Relaxed structures from a DFT study of these cases:
- bis(cyclopentadienyl)dihydridomolybdenum adsorbed on Si(100)-(2×1), with one H on each dimer atom
- the reaction Si-H* + MoCp2H2 → Si-MoH2(C5H5)* + CpH (MoCp2H2 = bis(cyclopentadienyl)dihydridomolybdenum) on Si(100)-(2×1), with one H on each dimer atom
- the reaction MoCp2H2 → MoH(C5H5)2* + H* (opening one of the surface's Si-Si bonds; MoCp2H2 = bis(cyclopentadienyl)dihydridomolybdenum) on Si(100)-(2×1), with one H on each dimer atom
- the reaction Si-H* + MoCp2H2 → Si-MoH(C5H5)2* + H2 (MoCp2H2 = bis(cyclopentadienyl)dihydridomolybdenum) on Si(100)-(2×1), with one H on each dimer atom

They can include metastable forms and reference structures, such as a clean host or a free molecule. Learned potentials proposed many of the starting structures, and made any amorphous part.

A slab (C10H36MoSi56), relaxed in r2SCAN+rVV10 with the first 32 atoms held:
103
Lattice="10.8715 0 0 0 10.8715 0 0 0 30" pbc="T T F"
H 0.806 0.806 6.006
H 6.239 0.804 6
H 1.912 1.912 6.006
H 7.35 1.914 6
H 3.524 3.524 6.006
H 8.957 3.522 6
H 4.63 4.63 6.006
H 10.068 4.632 6
H 0.804 6.239 6
H 6.242 6.242 6.006
H 7.348 7.348 6.006
H 1.914 7.35 6
H 3.522 8.957 6
H 8.959 8.959 6.006
H 4.632 10.068 6
H 10.066 10.066 6.006
Si 0 0 6.928
Si 5.436 0 6.928
Si 2.718 2.718 6.928
Si 8.154 2.718 6.928
Si 0 5.436 6.928
Si 5.436 5.436 6.928
Si 2.718 8.154 6.928
Si 8.154 8.154 6.928
Si 4.077 1.359 8.287
Si 9.513 1.359 8.287
Si 1.359 4.077 8.287
Si 6.795 4.077 8.287
Si 4.077 6.795 8.287
Si 9.513 6.795 8.287
Si 1.359 9.513 8.287
Si 6.795 9.513 8.287
Si 8.131 0.024 9.643
Si 5.46 2.695 9.643
Si 10.848 2.742 9.644
Si 8.178 5.412 9.644
Si 2.694 5.459 9.643
Si 0.023 8.13 9.643
Si 5.413 8.177 9.644
Si 2.741 10.849 9.644
Si 1.358 1.36 10.919
Si 4.077 4.077 10.915
Si 6.796 6.794 10.919
Si 9.513 9.513 10.915
Si 6.797 1.362 11.083
Si 9.513 4.077 11.087
Si 1.357 6.793 11.083
Si 4.077 9.513 11.084
Si 10.87 -0.001 12.232
Si 2.719 2.72 12.232
Si 5.435 5.435 12.232
Si 8.155 8.155 12.232
Si 5.438 0.003 12.48
Si 8.154 2.719 12.49
Si 0 5.435 12.49
Si 2.716 8.151 12.481
Si 9.588 1.279 13.729
Si 4.005 1.437 13.72
Si 1.44 4.001 13.729
Si 6.714 4.153 13.729
Si 4.149 6.717 13.72
Si 9.437 6.876 13.729
Si 6.873 9.441 13.72
Si 1.281 9.585 13.72
Si 2.222 0.496 14.934
Si 0.523 2.195 14.932
Si 7.631 5.959 14.932
Si 5.932 7.658 14.934
Si 4.926 3.223 14.95
Si 3.228 4.931 14.95
Si 10.367 8.663 14.95
Si 8.658 10.362 14.95
H 2.594 0.124 16.332
H 0.164 2.554 16.334
H 5.301 2.835 16.342
H 2.853 5.319 16.342
H 7.99 5.601 16.334
H 5.56 8.03 16.332
H 10.755 8.288 16.342
H 8.27 10.737 16.342
H 8.597 3.165 16.563
H 10.429 4.992 16.565
C 8.406 2.974 17.608
C 10.618 5.182 17.61
H 9.83 1.299 18.095
H 1.419 3.755 18.099
H 6.732 4.401 18.095
H 9.193 6.857 18.096
C 9.065 1.988 18.413
C 7.421 3.635 18.413
C 0.73 4.52 18.417
C 9.956 6.167 18.415
Mo 9.51 4.077 19.208
C 8.474 2.042 19.704
C 7.475 3.043 19.704
C 0.675 5.112 19.708
C 10.546 6.112 19.707
H 8.754 1.436 20.549
H 6.869 3.325 20.549
H 10.24 3.345 20.533
H 8.774 4.813 20.527
H 1.279 4.83 20.554
H 10.264 6.718 20.552

A slab (C10H36MoSi56), relaxed in r2SCAN+rVV10 with the first 32 atoms held:
103
Lattice="10.8715 0 0 0 10.8715 0 0 0 30" pbc="T T F"
H 0.806 0.806 6.006
H 6.239 0.804 6
H 1.912 1.912 6.006
H 7.35 1.914 6
H 3.524 3.524 6.006
H 8.957 3.522 6
H 4.63 4.63 6.006
H 10.068 4.632 6
H 0.804 6.239 6
H 6.242 6.242 6.006
H 7.348 7.348 6.006
H 1.914 7.35 6
H 3.522 8.957 6
H 8.959 8.959 6.006
H 4.632 10.068 6
H 10.066 10.066 6.006
Si 0 0 6.928
Si 5.436 0 6.928
Si 2.718 2.718 6.928
Si 8.154 2.718 6.928
Si 0 5.436 6.928
Si 5.436 5.436 6.928
Si 2.718 8.154 6.928
Si 8.154 8.154 6.928
Si 4.077 1.359 8.287
Si 9.513 1.359 8.287
Si 1.359 4.077 8.287
Si 6.795 4.077 8.287
Si 4.077 6.795 8.287
Si 9.513 6.795 8.287
Si 1.359 9.513 8.287
Si 6.795 9.513 8.287
Si 8.13 0.024 9.643
Si 5.459 2.694 9.643
Si 10.849 2.741 9.644
Si 8.176 5.414 9.644
Si 2.695 5.46 9.643
Si 0.024 8.131 9.643
Si 5.412 8.178 9.644
Si 2.742 10.848 9.645
Si 1.36 1.359 10.919
Si 4.077 4.077 10.915
Si 6.794 6.797 10.918
Si 9.512 9.513 10.916
Si 6.792 1.357 11.084
Si 9.513 4.077 11.084
Si 1.361 6.797 11.083
Si 4.077 9.513 11.087
Si 10.87 -0.001 12.232
Si 2.719 2.72 12.233
Si 5.434 5.436 12.232
Si 8.154 8.156 12.233
Si 5.435 0 12.49
Si 8.151 2.716 12.48
Si 0.002 5.439 12.481
Si 2.718 8.155 12.489
Si 9.584 1.281 13.72
Si 4.001 1.441 13.73
Si 1.437 4.006 13.721
Si 6.717 4.15 13.719
Si 4.153 6.715 13.729
Si 9.44 6.874 13.721
Si 6.875 9.437 13.731
Si 1.278 9.589 13.728
Si 2.194 0.523 14.931
Si 0.495 2.223 14.934
Si 4.932 3.229 14.95
Si 7.657 5.932 14.935
Si 5.957 7.631 14.934
Si 3.223 4.928 14.951
Si 10.362 8.659 14.95
Si 8.663 10.368 14.951
H 2.551 0.163 16.332
H 0.124 2.594 16.332
H 5.322 2.856 16.341
H 2.837 5.305 16.342
H 8.029 5.56 16.333
H 5.596 7.988 16.336
H 10.738 8.271 16.341
H 8.289 10.755 16.342
H 3.153 8.593 16.583
H 4.984 10.423 16.554
C 2.96 8.423 17.631
C 5.173 10.633 17.596
H 3.75 1.447 18.051
H 6.842 9.211 18.112
H 1.285 9.858 18.087
H 4.385 6.759 18.153
C 4.512 0.761 18.382
C 1.974 9.1 18.422
C 6.154 9.984 18.415
C 3.619 7.454 18.456
Mo 4.062 9.559 19.212
C 5.101 0.728 19.675
C 3.025 7.533 19.745
C 2.026 8.534 19.724
C 6.099 10.598 19.695
H 4.819 1.35 20.509
H 3.322 10.322 20.513
H 6.703 10.331 20.547
H 3.305 6.944 20.603
H 1.419 8.832 20.563
H 4.789 8.852 20.552

A slab (C10H36MoSi56), relaxed in r2SCAN+rVV10 with the first 32 atoms held:
103
Lattice="10.8715 0 0 0 10.8715 0 0 0 30" pbc="T T F"
H 0.806 0.806 6.006
H 6.239 0.804 6
H 1.912 1.912 6.006
H 7.35 1.914 6
H 3.524 3.524 6.006
H 8.957 3.522 6
H 4.63 4.63 6.006
H 10.068 4.632 6
H 0.804 6.239 6
H 6.242 6.242 6.006
H 7.348 7.348 6.006
H 1.914 7.35 6
H 3.522 8.957 6
H 8.959 8.959 6.006
H 4.632 10.068 6
H 10.066 10.066 6.006
Si 0 0 6.928
Si 5.436 0 6.928
Si 2.718 2.718 6.928
Si 8.154 2.718 6.928
Si 0 5.436 6.928
Si 5.436 5.436 6.928
Si 2.718 8.154 6.928
Si 8.154 8.154 6.928
Si 4.077 1.359 8.287
Si 9.513 1.359 8.287
Si 1.359 4.077 8.287
Si 6.795 4.077 8.287
Si 4.077 6.795 8.287
Si 9.513 6.795 8.287
Si 1.359 9.513 8.287
Si 6.795 9.513 8.287
Si 8.131 0.025 9.643
Si 5.46 2.695 9.644
Si 10.847 2.741 9.643
Si 8.176 5.413 9.645
Si 2.696 5.459 9.643
Si 0.024 8.131 9.644
Si 5.413 8.176 9.644
Si 2.741 10.847 9.644
Si 1.356 1.357 10.915
Si 4.08 4.079 10.917
Si 6.795 6.795 10.92
Si 9.513 9.515 10.917
Si 6.798 1.361 11.085
Si 9.512 4.076 11.086
Si 1.36 6.794 11.084
Si 4.077 9.51 11.084
Si 10.87 0 12.236
Si 2.716 2.717 12.223
Si 5.437 5.436 12.239
Si 8.155 8.156 12.231
Si 8.155 2.719 12.492
Si -0.001 5.437 12.483
Si 2.719 8.152 12.487
Si 5.44 10.87 12.48
Si 9.589 1.281 13.734
Si 4 1.433 13.709
Si 1.435 3.997 13.717
Si 6.723 4.16 13.735
Si 4.154 6.718 13.732
Si 9.436 6.874 13.722
Si 6.875 9.439 13.725
Si 1.282 9.586 13.726
Si 2.218 0.504 14.937
Si 0.518 2.206 14.94
Si 4.922 3.219 14.93
Si 3.218 4.924 14.942
Si 5.948 7.65 14.944
Si 10.365 8.659 14.948
Si 7.656 5.952 14.955
Si 8.662 10.363 14.954
H 2.603 0.134 16.332
H 0.161 2.576 16.339
H 5.287 2.819 16.321
H 2.832 5.289 16.337
H 5.569 8.036 16.337
H 10.744 8.276 16.34
H 8.281 10.737 16.348
H 8.027 5.591 16.357
H 7.952 3.078 16.587
H 5.391 5.359 17.217
C 8.107 2.889 17.639
H 10.005 3.975 18.073
H 6.385 1.572 18.201
C 5.477 5.23 18.284
C 9.21 3.335 18.418
C 7.284 2.089 18.496
H 4.5 3.251 18.667
H 8.211 5.433 18.77
H 6.472 7.116 18.928
C 5.002 4.122 19.058
C 6.02 6.175 19.196
Mo 7.222 4.178 19.293
C 9.074 2.824 19.73
C 7.881 2.054 19.799
C 5.267 4.388 20.441
H 9.75 3.008 20.548
C 5.892 5.663 20.508
H 7.527 1.508 20.658
H 8.018 4.691 20.68
H 5.002 3.767 21.281
H 6.232 6.149 21.407

A slab (C10H36MoSi56), relaxed in r2SCAN+rVV10 with the first 32 atoms held:
103
Lattice="10.8715 0 0 0 10.8715 0 0 0 30" pbc="T T F"
H 0.806 0.806 6.006
H 6.239 0.804 6
H 1.912 1.912 6.006
H 7.35 1.914 6
H 3.524 3.524 6.006
H 8.957 3.522 6
H 4.63 4.63 6.006
H 10.068 4.632 6
H 0.804 6.239 6
H 6.242 6.242 6.006
H 7.348 7.348 6.006
H 1.914 7.35 6
H 3.522 8.957 6
H 8.959 8.959 6.006
H 4.632 10.068 6
H 10.066 10.066 6.006
Si 0 0 6.928
Si 5.436 0 6.928
Si 2.718 2.718 6.928
Si 8.154 2.718 6.928
Si 0 5.436 6.928
Si 5.436 5.436 6.928
Si 2.718 8.154 6.928
Si 8.154 8.154 6.928
Si 4.077 1.359 8.287
Si 9.513 1.359 8.287
Si 1.359 4.077 8.287
Si 6.795 4.077 8.287
Si 4.077 6.795 8.287
Si 9.513 6.795 8.287
Si 1.359 9.513 8.287
Si 6.795 9.513 8.287
Si 8.131 0.022 9.643
Si 5.46 2.693 9.643
Si 10.849 2.74 9.644
Si 8.176 5.414 9.644
Si 2.695 5.46 9.642
Si 0.024 8.131 9.644
Si 5.412 8.178 9.644
Si 2.741 10.849 9.645
Si 1.359 1.358 10.92
Si 4.077 4.077 10.913
Si 6.795 6.798 10.917
Si 9.513 9.513 10.918
Si 6.794 1.355 11.084
Si 9.512 4.076 11.083
Si 1.362 6.798 11.083
Si 4.077 9.514 11.087
Si 2.721 2.719 12.231
Si 5.435 5.436 12.228
Si 8.153 8.157 12.234
Si 0.001 10.87 12.237
Si 8.153 2.713 12.48
Si 0.002 5.438 12.479
Si 2.719 8.157 12.489
Si 5.437 10.87 12.491
Si 9.586 1.281 13.726
Si 4 1.437 13.727
Si 1.433 4.003 13.718
Si 6.72 4.152 13.715
Si 4.159 6.72 13.723
Si 9.439 6.871 13.719
Si 6.867 9.43 13.735
Si 1.285 9.593 13.735
Si 2.21 0.519 14.948
Si 0.504 2.215 14.937
Si 4.926 3.236 14.934
Si 3.221 4.933 14.935
Si 7.655 5.933 14.933
Si 5.954 7.629 14.949
Si 10.363 8.658 14.946
Si 8.659 10.362 14.948
H 2.608 0.165 16.344
H 0.128 2.596 16.333
H 5.301 2.889 16.337
H 2.843 5.303 16.333
H 8.034 5.549 16.326
H 5.594 7.985 16.349
H 10.732 8.273 16.341
H 8.29 10.741 16.346
H 2.751 8.167 16.636
H 4.459 9.801 17.185
H 5.907 0.853 17.313
C 2.751 8.272 17.71
H 1.314 9.946 18.039
C 5.542 0.669 18.31
H 3.572 1.725 18.321
H 4.186 6.698 18.342
C 2.01 9.232 18.448
C 3.513 7.495 18.614
H 5.529 8.69 18.606
C 4.29 1.104 18.832
Mo 4.212 9.705 18.844
H 7.186 10.34 19.198
C 6.222 10.808 19.311
C 2.32 9.033 19.832
C 3.26 7.956 19.938
C 4.212 0.625 20.18
C 5.409 10.765 20.474
H 1.893 9.58 20.657
H 3.66 7.532 20.844
H 3.403 0.812 20.868
H 5.668 10.3 21.411

A slab (C10H36MoSi56), relaxed in r2SCAN+rVV10 with the first 32 atoms held:
103
Lattice="10.8715 0 0 0 10.8715 0 0 0 30" pbc="T T F"
H 0.806 0.806 6.006
H 6.239 0.804 6
H 1.912 1.912 6.006
H 7.35 1.914 6
H 3.524 3.524 6.006
H 8.957 3.522 6
H 4.63 4.63 6.006
H 10.068 4.632 6
H 0.804 6.239 6
H 6.242 6.242 6.006
H 7.348 7.348 6.006
H 1.914 7.35 6
H 3.522 8.957 6
H 8.959 8.959 6.006
H 4.632 10.068 6
H 10.066 10.066 6.006
Si 0 0 6.928
Si 5.436 0 6.928
Si 2.718 2.718 6.928
Si 8.154 2.718 6.928
Si 0 5.436 6.928
Si 5.436 5.436 6.928
Si 2.718 8.154 6.928
Si 8.154 8.154 6.928
Si 4.077 1.359 8.287
Si 9.513 1.359 8.287
Si 1.359 4.077 8.287
Si 6.795 4.077 8.287
Si 4.077 6.795 8.287
Si 9.513 6.795 8.287
Si 1.359 9.513 8.287
Si 6.795 9.513 8.287
Si 8.131 0.024 9.644
Si 5.459 2.699 9.644
Si 10.847 2.741 9.643
Si 8.175 5.413 9.644
Si 2.695 5.46 9.645
Si 0.027 8.13 9.642
Si 5.413 8.176 9.644
Si 2.742 10.845 9.642
Si 1.358 1.355 10.912
Si 4.079 4.081 10.922
Si 6.792 6.793 10.921
Si 9.518 9.512 10.913
Si 6.795 1.364 11.083
Si 9.51 4.078 11.084
Si 1.36 6.796 11.088
Si 4.075 9.509 11.085
Si 0.001 0 12.234
Si 2.717 2.712 12.222
Si 5.432 5.442 12.249
Si 8.162 8.151 12.224
Si 5.437 0.001 12.475
Si 8.152 2.723 12.489
Si 10.868 5.436 12.484
Si 2.719 8.151 12.495
Si 9.589 1.284 13.726
Si 3.999 1.431 13.715
Si 1.437 3.995 13.708
Si 6.718 4.159 13.738
Si 9.433 6.871 13.729
Si 6.877 9.437 13.7
Si 1.28 9.588 13.731
Si 4.152 6.722 13.753
Si 2.212 0.509 14.943
Si 0.51 2.213 14.937
Si 4.921 3.219 14.937
Si 3.213 4.915 14.948
Si 5.95 7.674 14.949
Si 10.357 8.664 14.947
Si 8.654 10.365 14.936
Si 7.638 5.957 14.957
H 2.593 0.139 16.339
H 0.138 2.598 16.333
H 5.289 2.814 16.327
H 2.813 5.235 16.347
H 5.616 8.119 16.329
H 10.728 8.292 16.345
H 8.265 10.739 16.329
H 8.021 5.582 16.352
H 2.988 7.954 16.538
H 4.554 6.369 17.498
C 2.822 7.958 17.605
H 1.293 6.356 17.865
H 5.854 4.399 18.009
C 1.943 7.094 18.307
H 4.202 9.555 18.297
C 3.467 8.805 18.537
H 3.356 3.71 18.717
C 5.353 4.692 18.917
H 5.42 7.57 18.955
Mo 4.043 6.614 19.079
C 4.02 4.349 19.277
C 2.047 7.423 19.696
C 2.999 8.484 19.844
C 5.908 5.496 19.94
H 6.897 5.922 19.935
H 1.481 6.969 20.494
C 3.763 4.954 20.55
H 3.272 8.987 20.757
C 4.934 5.672 20.959
H 2.854 4.856 21.12
H 5.072 6.21 21.882

A slab (C10H36MoSi56), relaxed in r2SCAN+rVV10 with the first 32 atoms held:
103
Lattice="10.8715 0 0 0 10.8715 0 0 0 30" pbc="T T F"
H 0.806 0.806 6.006
H 6.239 0.804 6
H 1.912 1.912 6.006
H 7.35 1.914 6
H 3.524 3.524 6.006
H 8.957 3.522 6
H 4.63 4.63 6.006
H 10.068 4.632 6
H 0.804 6.239 6
H 6.242 6.242 6.006
H 7.348 7.348 6.006
H 1.914 7.35 6
H 3.522 8.957 6
H 8.959 8.959 6.006
H 4.632 10.068 6
H 10.066 10.066 6.006
Si 0 0 6.928
Si 5.436 0 6.928
Si 2.718 2.718 6.928
Si 8.154 2.718 6.928
Si 0 5.436 6.928
Si 5.436 5.436 6.928
Si 2.718 8.154 6.928
Si 8.154 8.154 6.928
Si 4.077 1.359 8.287
Si 9.513 1.359 8.287
Si 1.359 4.077 8.287
Si 6.795 4.077 8.287
Si 4.077 6.795 8.287
Si 9.513 6.795 8.287
Si 1.359 9.513 8.287
Si 6.795 9.513 8.287
Si 8.133 0.022 9.642
Si 5.456 2.698 9.641
Si 10.851 2.744 9.641
Si 8.178 5.416 9.645
Si 2.693 5.461 9.648
Si 0.028 8.127 9.647
Si 5.41 8.175 9.641
Si 2.738 10.848 9.645
Si 1.361 1.366 10.918
Si 4.076 4.078 10.92
Si 6.788 6.793 10.918
Si 9.515 9.51 10.916
Si 6.794 1.36 11.073
Si 9.533 4.095 11.081
Si 1.36 6.794 11.099
Si 4.059 9.493 11.081
Si 0.004 0 12.228
Si 2.714 2.728 12.24
Si 5.426 5.44 12.241
Si 8.153 8.149 12.228
Si 8.168 2.733 12.449
Si 5.421 10.857 12.448
Si 0.02 5.436 12.52
Si 2.719 8.133 12.52
Si 9.588 1.306 13.69
Si 4.001 1.411 13.692
Si 6.743 4.153 13.692
Si 9.435 6.888 13.743
Si 6.847 9.438 13.691
Si 1.266 9.59 13.743
Si 1.489 4.017 13.776
Si 4.137 6.665 13.777
Si 2.209 0.515 14.938
Si 0.501 2.215 14.929
Si 4.983 3.171 14.879
Si 7.639 5.945 14.939
Si 5.939 7.653 14.931
Si 10.289 8.736 14.944
Si 8.603 10.423 14.892
Si 3.281 4.873 15.13
H 1.576 6.607 15.224
H 5.437 2.716 16.234
H 2.595 0.153 16.339
H 0.095 2.55 16.331
H 8.001 5.559 16.34
C 1.497 6.659 16.299
H 5.602 8.059 16.332
H 8.223 10.803 16.288
H 10.547 8.478 16.385
H 10.745 5.208 16.747
H 2.918 8.287 16.818
H 2.135 3.954 16.891
H 3.897 4.278 16.931
H 4.19 6.033 16.931
C 0.561 5.961 17.105
C 2.165 7.583 17.143
Mo 2.826 5.313 17.599
C 0.451 6.679 18.352
C 1.417 7.655 18.375
H 4.861 3.288 18.536
C 4.161 3.966 18.998
H 2.306 2.746 19.162
H 5.35 5.834 19.235
H 10.657 6.415 19.16
H 1.655 8.305 19.204
C 2.811 3.686 19.322
C 4.414 5.313 19.36
C 2.28 4.818 20.015
C 3.259 5.81 20.039
H 1.277 4.897 20.4
H 3.156 6.803 20.446

A slab (C10H34MoSi56), relaxed in r2SCAN+rVV10 with the first 32 atoms held:
101
Lattice="10.8715 0 0 0 10.8715 0 0 0 30" pbc="T T F"
H 0.806 0.806 6.006
H 6.239 0.804 6
H 1.912 1.912 6.006
H 7.35 1.914 6
H 3.524 3.524 6.006
H 8.957 3.522 6
H 4.63 4.63 6.006
H 10.068 4.632 6
H 0.804 6.239 6
H 6.242 6.242 6.006
H 7.348 7.348 6.006
H 1.914 7.35 6
H 3.522 8.957 6
H 8.959 8.959 6.006
H 4.632 10.068 6
H 10.066 10.066 6.006
Si 0 0 6.928
Si 5.436 0 6.928
Si 2.718 2.718 6.928
Si 8.154 2.718 6.928
Si 0 5.436 6.928
Si 5.436 5.436 6.928
Si 2.718 8.154 6.928
Si 8.154 8.154 6.928
Si 4.077 1.359 8.287
Si 9.513 1.359 8.287
Si 1.359 4.077 8.287
Si 6.795 4.077 8.287
Si 4.077 6.795 8.287
Si 9.513 6.795 8.287
Si 1.359 9.513 8.287
Si 6.795 9.513 8.287
Si 8.129 0.019 9.646
Si 5.456 2.691 9.641
Si 10.852 2.738 9.641
Si 8.176 5.414 9.64
Si 2.698 5.464 9.646
Si 0.027 8.131 9.641
Si 5.408 8.182 9.647
Si 2.743 10.848 9.647
Si 1.36 1.358 10.919
Si 4.074 4.07 10.915
Si 6.794 6.798 10.914
Si 9.52 9.511 10.916
Si 6.771 1.338 11.082
Si 9.515 4.077 11.072
Si 1.379 6.82 11.088
Si 4.074 9.515 11.1
Si 2.722 2.709 12.238
Si 5.436 5.431 12.222
Si 8.156 8.156 12.228
Si 0.013 10.862 12.236
Si 8.139 2.7 12.443
Si 5.408 0.001 12.525
Si 0.018 5.448 12.45
Si 2.712 8.189 12.53
Si 9.563 1.274 13.677
Si 1.43 4.014 13.695
Si 6.722 4.124 13.687
Si 4.173 6.717 13.731
Si 9.469 6.874 13.69
Si 6.87 9.415 13.743
Si 3.93 1.421 13.782
Si 1.3 9.674 13.8
Si 0.435 2.254 14.884
Si 4.933 3.218 14.923
Si 3.23 4.924 14.926
Si 7.721 5.871 14.885
Si 6.033 7.549 14.934
Si 10.37 8.661 14.935
Si 8.667 10.363 14.934
H 3.901 9.573 15.116
Si 2.162 0.586 15.181
H 10.772 2.767 16.182
C 3.919 9.574 16.194
H 5.334 2.878 16.325
H 2.856 5.3 16.328
H 8.093 5.494 16.283
H 10.694 8.251 16.337
H 8.302 10.76 16.332
H 5.764 7.797 16.377
H 5.59 0.116 16.635
H 2.358 8.066 16.699
C 3.138 8.733 17.031
C 4.83 10.313 16.997
H 2.032 3.032 17.072
H 1.292 10.167 17.269
Mo 2.744 0.066 17.641
C 2.11 2.329 17.884
H 0.08 1.407 17.968
C 4.605 9.905 18.347
C 1.08 1.471 18.363
C 3.548 8.936 18.37
H 4.216 2.595 18.519
C 3.262 2.112 18.663
H 3.157 8.429 19.237
H 5.156 10.255 19.204
C 1.589 0.728 19.474
C 2.942 1.136 19.651
H 1.033 0.044 20.093
H 3.614 0.766 20.409

A slab (C5H30MoSi56), relaxed in r2SCAN+rVV10 with the first 32 atoms held:
92
Lattice="10.8715 0 0 0 10.8715 0 0 0 30" pbc="T T F"
H 0.806 0.806 6.005
H 6.239 0.804 6
H 1.912 1.912 6.005
H 7.35 1.914 6
H 3.524 3.524 6.005
H 8.957 3.522 6
H 4.63 4.63 6.005
H 10.068 4.632 6
H 0.804 6.239 6
H 6.242 6.242 6.005
H 7.348 7.348 6.005
H 1.914 7.35 6
H 3.522 8.957 6
H 8.959 8.959 6.005
H 4.632 10.068 6
H 10.066 10.066 6.005
Si 0 0 6.928
Si 5.436 0 6.928
Si 2.718 2.718 6.928
Si 8.154 2.718 6.928
Si 0 5.436 6.928
Si 5.436 5.436 6.928
Si 2.718 8.154 6.928
Si 8.154 8.154 6.928
Si 4.077 1.359 8.287
Si 9.513 1.359 8.287
Si 1.359 4.077 8.287
Si 6.795 4.077 8.287
Si 4.077 6.795 8.287
Si 9.513 6.795 8.287
Si 1.359 9.513 8.287
Si 6.795 9.513 8.287
Si 8.137 0.023 9.645
Si 5.471 2.691 9.642
Si 10.85 2.729 9.642
Si 8.176 5.411 9.631
Si 2.699 5.457 9.638
Si 5.412 8.175 9.639
Si 0.021 8.146 9.651
Si 2.72 10.854 9.66
Si 4.083 4.069 10.906
Si 6.789 6.78 10.905
Si 9.518 9.535 10.944
Si 1.305 1.334 10.963
Si 6.82 1.368 11.087
Si 9.509 4.071 11.056
Si 1.365 6.797 11.07
Si 4.087 9.52 11.075
Si 2.727 2.696 12.202
Si 5.434 5.428 12.235
Si 8.163 8.131 12.202
Si 10.789 0.031 12.365
Si 0.011 5.407 12.44
Si 8.171 2.741 12.494
Si 2.724 8.159 12.465
Si 5.469 10.868 12.47
Si 4.014 1.414 13.69
Si 1.458 3.991 13.677
Si 6.716 4.148 13.739
Si 4.154 6.728 13.712
Si 9.445 6.823 13.669
Si 6.9 9.416 13.692
Si 1.291 9.569 13.728
Si 9.521 1.387 13.92
Si 2.256 0.473 14.932
Si 4.896 3.215 14.916
Si 3.216 4.937 14.911
Si 7.646 5.962 14.915
Si 5.945 7.658 14.921
Si 10.428 8.532 14.924
Si 0.615 2.213 14.962
Si 8.686 10.147 15.058
H 2.654 0.118 16.328
H 5.186 2.816 16.323
H 2.826 5.29 16.309
H 8.055 5.667 16.319
H 5.584 8.039 16.319
H 10.8 8.121 16.311
Mo 8.482 1.181 16.421
H 0.523 2.688 16.366
H 7.125 0.17 16.524
H 9.569 10.819 16.785
H 7.001 3.866 17.132
H 9.652 3.988 17.086
C 9.068 3.202 17.538
C 7.668 3.146 17.578
C 7.274 1.955 18.244
C 9.574 2.031 18.192
H 6.259 1.641 18.425
H 10.611 1.803 18.379
C 8.451 1.275 18.661
H 8.494 0.36 19.227

A slab (C5H30MoSi56), relaxed in r2SCAN+rVV10 with the first 32 atoms held:
92
Lattice="10.8715 0 0 0 10.8715 0 0 0 30" pbc="T T F"
H 0.806 0.806 6.005
H 6.239 0.804 6
H 1.912 1.912 6.005
H 7.35 1.914 6
H 3.524 3.524 6.005
H 8.957 3.522 6
H 4.63 4.63 6.005
H 10.068 4.632 6
H 0.804 6.239 6
H 6.242 6.242 6.005
H 7.348 7.348 6.005
H 1.914 7.35 6
H 3.522 8.957 6
H 8.959 8.959 6.005
H 4.632 10.068 6
H 10.066 10.066 6.005
Si 0 0 6.928
Si 5.436 0 6.928
Si 2.718 2.718 6.928
Si 8.154 2.718 6.928
Si 0 5.436 6.928
Si 5.436 5.436 6.928
Si 2.718 8.154 6.928
Si 8.154 8.154 6.928
Si 4.077 1.359 8.287
Si 9.513 1.359 8.287
Si 1.359 4.077 8.287
Si 6.795 4.077 8.287
Si 4.077 6.795 8.287
Si 9.513 6.795 8.287
Si 1.359 9.513 8.287
Si 6.795 9.513 8.287
Si 8.141 0.019 9.641
Si 5.445 2.699 9.639
Si 10.851 2.732 9.64
Si 8.173 5.426 9.643
Si 2.696 5.458 9.642
Si 5.415 8.177 9.642
Si 2.744 10.849 9.648
Si 0.022 8.131 9.652
Si 1.356 1.353 10.928
Si 4.067 4.079 10.929
Si 6.799 6.813 10.932
Si 9.522 9.522 10.938
Si 6.787 1.357 11.052
Si 9.506 4.073 11.057
Si 1.36 6.782 11.086
Si 4.091 9.513 11.084
Si 2.699 2.719 12.248
Si 5.444 5.434 12.236
Si 8.157 8.179 12.261
Si 0.035 10.85 12.273
Si 8.126 2.726 12.435
Si 10.868 5.399 12.472
Si 2.735 8.142 12.471
Si 5.472 10.869 12.478
Si 9.555 1.314 13.663
Si 4.028 1.426 13.687
Si 6.723 4.146 13.734
Si 4.164 6.721 13.719
Si 9.444 6.835 13.692
Si 1.325 9.557 13.74
Si 1.39 3.967 13.767
Si 6.913 9.49 13.792
Si 2.28 0.491 14.915
Si 4.895 3.235 14.911
Si 3.204 4.937 14.927
Si 7.653 5.95 14.931
Si 5.954 7.659 14.945
Si 10.396 8.584 14.907
Si 0.527 2.126 14.984
Si 8.801 10.355 14.975
H 9.484 2.954 15.536
H 10.464 0.08 16.241
H 2.668 0.124 16.313
H 5.189 2.868 16.326
H 2.872 5.308 16.337
H 8.045 5.604 16.332
H 10.755 8.209 16.31
Mo 9.469 1.455 16.366
H 5.569 7.988 16.353
H 6.433 0.97 16.879
H 0.15 1.458 16.995
H 7.263 3.522 16.973
C 7.309 1.34 17.39
C 7.741 2.68 17.445
C 8.226 0.55 18.15
C 8.941 2.728 18.212
H 8.161 10.355 18.302
H 9.517 3.612 18.432
C 9.22 1.407 18.673
H 10.045 1.115 19.301
